Relaxed structures: P42/mnm TaO2(110) on Fm-3m Fe3Al(111)

3 cells of TaO2(110) on 4 of Fe3Al(111), with [1-10] along [1-21]; the film is strained by +0.7% and −4.9% in the plane and +1.6% along its normal. The learned potential PET-MAD placed the film on the substrate, for up to three pairs of terminations. DFT then relaxed up to 6 Å on each side of the interface, with the rest of the substrate held and the rest of the film rigid, and the same atoms of each slab alone.

The interface (16 Al, 48 Fe, 48 O and 24 Ta atoms), relaxed in r2SCAN+rVV10:
136
Lattice="0 7.0479 0 -8.1382 0 0 0 0 40.32" pbc="T T F"
Al -6.104 1.175 6.824
Al -2.035 1.175 6.824
Al -4.069 4.699 6.824
Al 0 4.699 6.824
Fe -4.069 2.349 7.654
Fe 0 2.349 7.654
Fe -6.104 5.873 7.654
Fe -2.035 5.873 7.654
Fe -4.069 0 8.485
Fe 0 0 8.485
Fe -6.104 3.524 8.485
Fe -2.035 3.524 8.485
Fe -6.104 1.175 9.315
Fe -2.035 1.175 9.315
Fe -4.069 4.699 9.315
Fe 0 4.699 9.315
Al -4.069 2.349 10.146
Al 0 2.349 10.146
Al -6.104 5.873 10.146
Al -2.035 5.873 10.146
Fe -4.069 0 10.977
Fe 0 0 10.977
Fe -6.104 3.524 10.977
Fe -2.035 3.524 10.977
Fe -6.104 1.175 11.807
Fe -2.035 1.175 11.807
Fe -4.069 4.699 11.807
Fe 0 4.699 11.807
Fe -4.069 2.349 12.638
Fe 0 2.349 12.638
Fe -6.104 5.873 12.638
Fe -2.035 5.873 12.638
Al -4.069 0 13.468
Al 0 0 13.468
Al -6.104 3.524 13.468
Al -2.035 3.524 13.468
Fe -2.035 1.197 14.223
Fe -8.132 4.725 14.334
Fe -4.075 4.726 14.334
Fe -6.104 1.171 14.352
Fe -4.059 2.377 15.099
Fe -0.011 2.377 15.099
Fe -2.035 5.965 15.135
Fe -6.104 5.896 15.177
Fe -2.035 3.66 15.881
Fe -4.07 0.068 15.952
Fe 0 0.068 15.952
Fe -6.104 3.499 15.961
Al -2.035 1.283 16.643
Al -8.081 4.811 16.837
Al -4.127 4.811 16.837
Al -6.104 1.087 16.902
Fe -8.123 2.378 17.598
Fe -4.086 2.378 17.598
Fe -2.035 5.98 17.79
Fe -2.035 3.622 18.165
Fe -6.104 3.531 18.379
Fe -6.104 5.948 18.382
Fe -3.988 0.081 18.479
Fe -0.082 0.081 18.479
Fe -2.035 1.355 19.048
Fe -3.957 4.826 19.325
Fe -0.113 4.826 19.325
Fe -6.104 1.151 19.435
O -2.036 3.022 20.038
O -7.415 3.05 20.092
O -4.794 3.05 20.094
Ta -2.035 6.56 20.818
Ta -7.452 6.604 21.237
Ta -4.757 6.604 21.237
O -3.382 5.016 21.313
O -0.688 5.016 21.313
O -3.321 0.998 21.537
O -0.749 0.998 21.537
O -6.104 1.134 21.509
Ta -3.362 2.962 21.59
Ta -0.708 2.962 21.59
Ta -6.105 3.177 21.634
O -6.105 5.096 21.678
O -7.498 3.043 23.089
O -4.711 3.043 23.088
O -2.035 3.109 23.105
O -7.491 6.594 23.455
O -4.718 6.594 23.455
O -2.035 6.513 23.655
O -6.104 4.575 25.034
Ta -6.105 6.568 24.994
Ta -3.455 6.58 25
Ta -0.616 6.58 25
O -6.104 1.514 25.053
O -3.385 1.535 25.078
O -0.686 1.535 25.078
Ta -7.451 3.046 25.071
Ta -4.758 3.046 25.071
Ta -2.035 3.067 25.071
O -3.403 4.573 25.1
O -0.668 4.573 25.1
O -7.461 6.572 26.587
O -4.748 6.572 26.587
O -2.035 6.572 26.587
O -7.461 3.048 27.039
O -4.748 3.048 27.039
O -2.035 3.048 27.039
Ta -6.104 3.049 28.529
Ta -3.391 3.049 28.529
Ta -0.678 3.049 28.529
Ta -7.462 6.573 28.623
Ta -4.749 6.573 28.623
Ta -2.036 6.573 28.623
O -6.107 1.067 28.69
O -3.394 1.067 28.69
O -0.682 1.067 28.69
O -6.104 5.032 28.686
O -3.391 5.032 28.686
O -0.678 5.032 28.686
O -7.461 3.051 30.131
O -4.748 3.051 30.131
O -2.035 3.051 30.131
O -7.459 6.563 30.778
O -4.747 6.563 30.778
O -2.034 6.563 30.778
Ta -7.453 3.038 31.966
Ta -4.74 3.038 31.966
Ta -2.028 3.038 31.966
Ta -6.1 6.557 32.313
Ta -3.387 6.557 32.313
Ta -0.675 6.557 32.313
O -6.101 1.597 32.429
O -3.388 1.597 32.429
O -0.675 1.597 32.429
O -6.101 4.477 32.45
O -3.388 4.477 32.45
O -0.675 4.477 32.45
O -7.458 6.58 33.645
O -4.746 6.58 33.645
O -2.033 6.58 33.645

The slab of Fm-3m Fe3Al(111) alone (16 Al and 48 Fe atoms), relaxed in r2SCAN+rVV10:
64
Lattice="0 7.0479 0 -8.1382 0 0 0 0 25.6" pbc="T T F"
Al -6.104 1.175 6.571
Al -2.035 1.175 6.571
Al -4.069 4.699 6.571
Al 0 4.699 6.571
Fe -4.069 2.349 7.401
Fe 0 2.349 7.401
Fe -6.104 5.873 7.401
Fe -2.035 5.873 7.401
Fe -4.069 0 8.232
Fe 0 0 8.232
Fe -6.104 3.524 8.232
Fe -2.035 3.524 8.232
Fe -6.104 1.175 9.062
Fe -2.035 1.175 9.062
Fe -4.069 4.699 9.062
Fe 0 4.699 9.062
Al -4.069 2.349 9.893
Al 0 2.349 9.893
Al -6.104 5.873 9.893
Al -2.035 5.873 9.893
Fe -4.069 0 10.724
Fe 0 0 10.724
Fe -6.104 3.524 10.724
Fe -2.035 3.524 10.724
Fe -6.104 1.175 11.554
Fe -2.035 1.175 11.554
Fe -4.069 4.699 11.554
Fe 0 4.699 11.554
Fe -4.069 2.349 12.385
Fe 0 2.349 12.385
Fe -6.104 5.873 12.385
Fe -2.035 5.873 12.385
Al -4.069 0 13.215
Al 0 0 13.215
Al -6.104 3.524 13.215
Al -2.035 3.524 13.215
Fe -6.104 1.182 14.04
Fe -2.035 1.182 14.04
Fe -4.069 4.706 14.04
Fe 0 4.706 14.04
Fe -4.069 2.362 14.872
Fe 0 2.362 14.872
Fe -6.104 5.886 14.872
Fe -2.034 5.886 14.872
Fe -4.069 0.014 15.68
Fe 0 0.014 15.68
Fe -6.104 3.538 15.68
Fe -2.034 3.538 15.68
Al -6.104 1.189 16.501
Al -2.034 1.189 16.501
Al -4.069 4.713 16.501
Al 0 4.713 16.501
Fe -4.069 2.363 17.565
Fe 0 2.363 17.565
Fe -6.104 5.887 17.565
Fe -2.034 5.887 17.565
Fe -4.069 0.011 18.063
Fe 0 0.011 18.063
Fe -6.104 3.535 18.063
Fe -2.034 3.535 18.063
Fe -6.103 1.201 18.985
Fe -2.034 1.201 18.985
Fe -4.069 4.724 18.985
Fe 0 4.724 18.985

The strained slab of P42/mnm TaO2(110) alone (48 O and 24 Ta atoms), relaxed in r2SCAN+rVV10:
72
Lattice="0 7.0479 0 -8.1382 0 0 0 0 26.88" pbc="T T F"
O -7.423 3.335 6.55
O -4.795 3.253 6.519
O -2.039 2.895 6.683
O -6.108 0.849 7.697
O -0.649 0.956 7.843
O -3.428 0.968 7.855
Ta -3.518 3.075 7.86
Ta -0.562 3.059 7.885
O -3.373 5.145 7.865
O -0.71 5.142 7.889
Ta -6.118 2.819 7.986
O -6.101 5.078 8.045
Ta -7.47 6.522 8.332
Ta -4.743 6.53 8.334
Ta -2.041 6.611 8.313
O -4.736 3.066 9.542
O -2.039 3.128 9.484
O -7.472 3.079 9.552
O -7.46 6.653 10.181
O -4.753 6.653 10.183
O -2.038 6.652 10.173
Ta -2.038 3.128 11.455
O -3.387 1.596 11.643
O -0.688 1.597 11.644
Ta -7.461 3.126 11.597
Ta -4.751 3.125 11.587
O -3.395 4.657 11.622
O -0.681 4.656 11.626
O -6.107 1.596 11.703
O -6.105 4.66 11.679
Ta -6.108 6.652 11.767
Ta -3.391 6.656 11.768
Ta -0.684 6.656 11.767
O -7.463 6.648 13.251
O -4.75 6.648 13.251
O -2.038 6.648 13.251
O -7.463 3.124 13.703
O -4.75 3.124 13.703
O -2.037 3.124 13.703
Ta -6.106 3.125 15.193
Ta -3.393 3.125 15.193
Ta -0.68 3.125 15.193
O -6.106 5.108 15.35
O -3.394 5.108 15.35
O -0.681 5.108 15.35
Ta -7.464 6.648 15.287
Ta -4.751 6.648 15.287
Ta -2.038 6.648 15.287
O -6.109 1.142 15.353
O -3.397 1.142 15.353
O -0.684 1.142 15.353
O -7.463 3.127 16.795
O -4.75 3.127 16.795
O -2.038 3.127 16.795
O -7.462 6.638 17.442
O -4.749 6.638 17.442
O -2.036 6.638 17.442
Ta -7.455 3.114 18.63
Ta -4.743 3.114 18.63
Ta -2.03 3.114 18.63
Ta -6.102 6.632 18.977
Ta -3.389 6.632 18.977
Ta -0.677 6.632 18.977
O -6.103 1.673 19.093
O -3.39 1.673 19.093
O -0.678 1.673 19.093
O -6.103 4.553 19.113
O -3.391 4.553 19.113
O -0.678 4.553 19.113
O -7.461 6.656 20.309
O -4.748 6.656 20.309
O -2.035 6.656 20.309

The interface (16 Al, 48 Fe, 48 O and 24 Ta atoms), relaxed in r2SCAN+rVV10:
136
Lattice="0 7.0479 0 -8.1382 0 0 0 0 40.32" pbc="T T F"
Fe -4.069 0 6.731
Fe 0 0 6.731
Fe -6.104 3.524 6.731
Fe -2.035 3.524 6.731
Al -6.104 1.175 7.562
Al -2.035 1.175 7.562
Al -4.069 4.699 7.562
Al 0 4.699 7.562
Fe -4.069 2.349 8.392
Fe 0 2.349 8.392
Fe -6.104 5.873 8.392
Fe -2.035 5.873 8.392
Fe -4.069 0 9.223
Fe 0 0 9.223
Fe -6.104 3.524 9.223
Fe -2.035 3.524 9.223
Fe -6.104 1.175 10.053
Fe -2.035 1.175 10.053
Fe -4.069 4.699 10.053
Fe 0 4.699 10.053
Al -4.069 2.349 10.884
Al 0 2.349 10.884
Al -6.104 5.873 10.884
Al -2.035 5.873 10.884
Fe -4.069 0 11.715
Fe 0 0 11.715
Fe -6.104 3.524 11.715
Fe -2.035 3.524 11.715
Fe -6.104 1.175 12.545
Fe -2.035 1.175 12.545
Fe -4.069 4.699 12.545
Fe 0 4.699 12.545
Fe -4.069 2.349 13.376
Fe 0 2.349 13.376
Fe -6.104 5.873 13.376
Fe -2.035 5.873 13.376
Al -8.133 0.03 14.218
Al -4.075 0.03 14.219
Al -6.104 3.525 14.176
Al -2.034 3.526 14.26
Fe -8.126 4.731 14.981
Fe -4.082 4.73 14.981
Fe -6.103 1.222 15.099
Fe -2.035 1.193 15.106
Fe -6.104 5.925 15.822
Fe -2.035 5.893 15.825
Fe -4.055 2.42 15.871
Fe -0.015 2.421 15.87
Fe -4.054 0.088 16.714
Fe -0.015 0.09 16.71
Fe -6.105 3.566 16.651
Fe -2.034 3.593 16.785
Al -8.112 4.728 17.443
Al -4.096 4.725 17.441
Al -6.103 1.301 17.657
Al -2.034 1.33 17.71
Fe -6.103 5.977 18.212
Fe -2.035 5.953 18.222
Fe -4.083 2.45 18.519
Fe -8.127 2.451 18.512
Fe -4.106 0.148 19.031
Fe -8.099 0.151 19.026
Fe -6.105 3.595 19.005
Fe -2.045 3.639 19.212
O -3.331 5.577 19.954
O -0.727 5.585 19.956
O -6.1 5.331 20.063
Ta -3.475 2.182 21.049
Ta -0.585 2.185 21.032
O -7.47 0.515 21.222
O -4.73 0.511 21.221
O -2.027 0.733 21.313
Ta -6.099 2.08 21.293
O -2.03 3.666 21.298
Ta -7.526 5.561 21.502
Ta -4.673 5.558 21.502
Ta -2.03 5.814 21.515
O -7.486 3.631 21.706
O -4.716 3.631 21.711
O -6.099 5.741 22.944
O -3.365 5.718 23.029
O -0.695 5.718 23.03
O -6.102 2.008 23.382
O -3.379 2.028 23.436
O -0.68 2.031 23.453
Ta -7.441 2.064 24.931
Ta -4.753 2.064 24.929
Ta -2.037 2.057 24.894
O -7.449 4.065 24.931
O -4.75 4.065 24.928
Ta -6.099 5.608 24.94
O -7.455 0.084 25.014
O -4.745 0.084 25.012
O -2.03 0.057 25.045
O -2.031 4.076 24.971
Ta -3.41 5.592 24.984
Ta -0.651 5.592 24.984
O -6.099 2.076 26.499
O -3.386 2.076 26.499
O -0.674 2.076 26.499
O -6.099 5.6 26.951
O -3.386 5.6 26.951
O -0.674 5.6 26.951
Ta -7.455 5.601 28.441
Ta -4.742 5.601 28.441
Ta -2.029 5.601 28.441
Ta -6.1 2.077 28.535
Ta -3.387 2.077 28.535
Ta -0.674 2.077 28.535
O -7.455 0.536 28.598
O -4.742 0.536 28.598
O -2.03 0.536 28.598
O -7.458 3.618 28.601
O -4.745 3.618 28.601
O -2.033 3.618 28.601
O -6.099 5.603 30.043
O -3.386 5.603 30.043
O -0.674 5.603 30.043
O -6.098 2.067 30.689
O -3.385 2.067 30.689
O -0.672 2.067 30.689
Ta -6.091 5.59 31.878
Ta -3.379 5.59 31.878
Ta -0.666 5.59 31.878
Ta -7.451 2.061 32.225
Ta -4.738 2.061 32.225
Ta -2.026 2.061 32.225
O -7.452 4.149 32.341
O -4.739 4.149 32.341
O -2.026 4.149 32.341
O -7.452 7.029 32.361
O -4.739 7.029 32.361
O -2.027 7.029 32.361
O -6.097 2.084 33.556
O -3.384 2.084 33.556
O -0.671 2.084 33.556

The slab of Fm-3m Fe3Al(111) alone (16 Al and 48 Fe atoms), relaxed in r2SCAN+rVV10:
64
Lattice="0 7.0479 0 -8.1382 0 0 0 0 25.6" pbc="T T F"
Fe -4.069 0 6.571
Fe 0 0 6.571
Fe -6.104 3.524 6.571
Fe -2.035 3.524 6.571
Al -6.104 1.175 7.401
Al -2.035 1.175 7.401
Al -4.069 4.699 7.401
Al 0 4.699 7.401
Fe -4.069 2.349 8.232
Fe 0 2.349 8.232
Fe -6.104 5.873 8.232
Fe -2.035 5.873 8.232
Fe -4.069 0 9.062
Fe 0 0 9.062
Fe -6.104 3.524 9.062
Fe -2.035 3.524 9.062
Fe -6.104 1.175 9.893
Fe -2.035 1.175 9.893
Fe -4.069 4.699 9.893
Fe 0 4.699 9.893
Al -4.069 2.349 10.724
Al 0 2.349 10.724
Al -6.104 5.873 10.724
Al -2.035 5.873 10.724
Fe -4.069 0 11.554
Fe 0 0 11.554
Fe -6.104 3.524 11.554
Fe -2.035 3.524 11.554
Fe -6.104 1.175 12.385
Fe -2.035 1.175 12.385
Fe -4.069 4.699 12.385
Fe 0 4.699 12.385
Fe -4.069 2.349 13.215
Fe 0 2.349 13.215
Fe -6.104 5.873 13.215
Fe -2.035 5.873 13.215
Al -4.069 0.011 14.068
Al 0 0.011 14.068
Al -6.104 3.535 14.068
Al -2.035 3.535 14.068
Fe -6.104 1.194 14.891
Fe -2.035 1.194 14.891
Fe -4.069 4.718 14.891
Fe 0 4.718 14.891
Fe -4.069 2.377 15.679
Fe 0 2.377 15.679
Fe -6.104 5.901 15.679
Fe -2.034 5.901 15.679
Fe -4.069 0.033 16.554
Fe 0 0.033 16.554
Fe -6.104 3.557 16.554
Fe -2.035 3.557 16.554
Al -6.104 1.212 17.459
Al -2.034 1.212 17.459
Al -4.069 4.736 17.459
Al 0 4.736 17.459
Fe -4.069 2.385 18.108
Fe 0 2.385 18.108
Fe -6.104 5.909 18.108
Fe -2.034 5.909 18.108
Fe -4.069 0.035 18.88
Fe 0 0.035 18.88
Fe -6.104 3.559 18.88
Fe -2.035 3.559 18.88

The interface (16 Al, 48 Fe, 48 O and 24 Ta atoms), relaxed in r2SCAN+rVV10:
136
Lattice="0 7.0479 0 -8.1382 0 0 0 0 40.32" pbc="T T F"
Fe -6.104 1.175 6.634
Fe -2.035 1.175 6.634
Fe -4.069 4.699 6.634
Fe 0 4.699 6.634
Fe -4.069 2.349 7.464
Fe 0 2.349 7.464
Fe -6.104 5.873 7.464
Fe -2.035 5.873 7.464
Fe -4.069 0 8.295
Fe 0 0 8.295
Fe -6.104 3.524 8.295
Fe -2.035 3.524 8.295
Al -6.104 1.175 9.125
Al -2.035 1.175 9.125
Al -4.069 4.699 9.125
Al 0 4.699 9.125
Fe -4.069 2.349 9.956
Fe 0 2.349 9.956
Fe -6.104 5.873 9.956
Fe -2.035 5.873 9.956
Fe -4.069 0 10.787
Fe 0 0 10.787
Fe -6.104 3.524 10.787
Fe -2.035 3.524 10.787
Fe -6.104 1.175 11.617
Fe -2.035 1.175 11.617
Fe -4.069 4.699 11.617
Fe 0 4.699 11.617
Al -4.069 2.349 12.448
Al 0 2.349 12.448
Al -6.104 5.873 12.448
Al -2.035 5.873 12.448
Fe -4.069 0 13.278
Fe 0 0 13.278
Fe -6.104 3.524 13.278
Fe -2.035 3.524 13.278
Fe -6.105 1.194 14.131
Fe -2.036 1.193 14.131
Fe -4.071 4.714 14.094
Fe -0.001 4.711 14.119
Fe -6.1 5.878 14.932
Fe -2.042 5.877 14.933
Fe -4.071 2.401 14.956
Fe -0.004 2.399 14.96
Al -0.002 0.043 15.689
Al -4.072 0.054 15.736
Al -6.119 3.526 15.828
Al -2.028 3.526 15.833
Fe -4.075 4.748 16.558
Fe -6.102 1.17 16.68
Fe -2.042 1.169 16.68
Fe -0.005 4.745 16.674
Fe -0.005 2.322 17.446
Fe -4.071 2.465 17.423
Fe -6.055 5.845 17.36
Fe -2.096 5.844 17.36
Fe -0.009 6.943 18.101
Fe -4.077 0.138 18.224
Fe -6.067 3.566 18.362
Fe -2.076 3.57 18.369
Al -4.071 4.789 18.986
Al -6.388 1.359 19.128
Al -1.767 1.365 19.133
Al -0.001 4.589 19.125
O -5.433 7.041 19.921
O -2.724 7.046 19.922
O -0.009 6.268 20.041
Ta -5.589 3.415 20.832
Ta -2.571 3.413 20.854
O -4.08 4.931 20.962
O -6.826 1.671 21.08
O -1.329 1.67 21.089
O -4.084 2.044 21.264
Ta -4.08 0.037 21.526
Ta -6.71 6.69 21.549
Ta -1.448 6.689 21.549
Ta -0.009 3.181 21.565
O -6.737 4.793 21.769
O -1.407 4.794 21.773
O -0.009 6.947 23.006
O -5.411 7.024 23.087
O -2.748 7.022 23.086
O -8.136 3.213 23.522
O -5.428 3.268 23.63
O -2.732 3.261 23.574
Ta -4.051 3.314 24.975
O -6.797 5.323 25.023
O -1.361 5.323 25.015
Ta -5.459 6.856 25.049
Ta -2.697 6.857 25.049
Ta -0.01 6.866 25.026
O -6.8 1.337 25.129
O -1.357 1.339 25.122
Ta -6.819 3.323 25.08
Ta -1.35 3.326 25.068
O -4.078 5.347 25.056
O -4.078 1.307 25.157
O -5.437 3.329 26.604
O -2.724 3.329 26.604
O -0.011 3.329 26.604
O -5.436 6.852 27.055
O -2.724 6.852 27.055
O -0.011 6.852 27.055
Ta -6.792 6.853 28.546
Ta -4.079 6.853 28.546
Ta -1.367 6.853 28.546
Ta -5.437 3.329 28.64
Ta -2.724 3.329 28.64
Ta -0.012 3.329 28.64
O -6.793 1.788 28.703
O -4.08 1.788 28.703
O -1.367 1.788 28.703
O -6.795 4.871 28.706
O -4.083 4.871 28.706
O -1.37 4.871 28.706
O -5.437 6.855 30.148
O -2.724 6.855 30.148
O -0.011 6.855 30.148
O -5.435 3.319 30.794
O -2.722 3.319 30.794
O -0.01 3.319 30.794
Ta -5.429 6.842 31.983
Ta -2.716 6.842 31.983
Ta -0.004 6.842 31.983
Ta -6.788 3.313 32.33
Ta -4.076 3.313 32.33
Ta -1.363 3.313 32.33
O -6.789 5.401 32.446
O -4.077 5.401 32.446
O -1.364 5.401 32.446
O -6.79 1.233 32.466
O -4.077 1.233 32.466
O -1.364 1.233 32.466
O -5.434 3.337 33.661
O -2.721 3.337 33.661
O -0.009 3.337 33.661
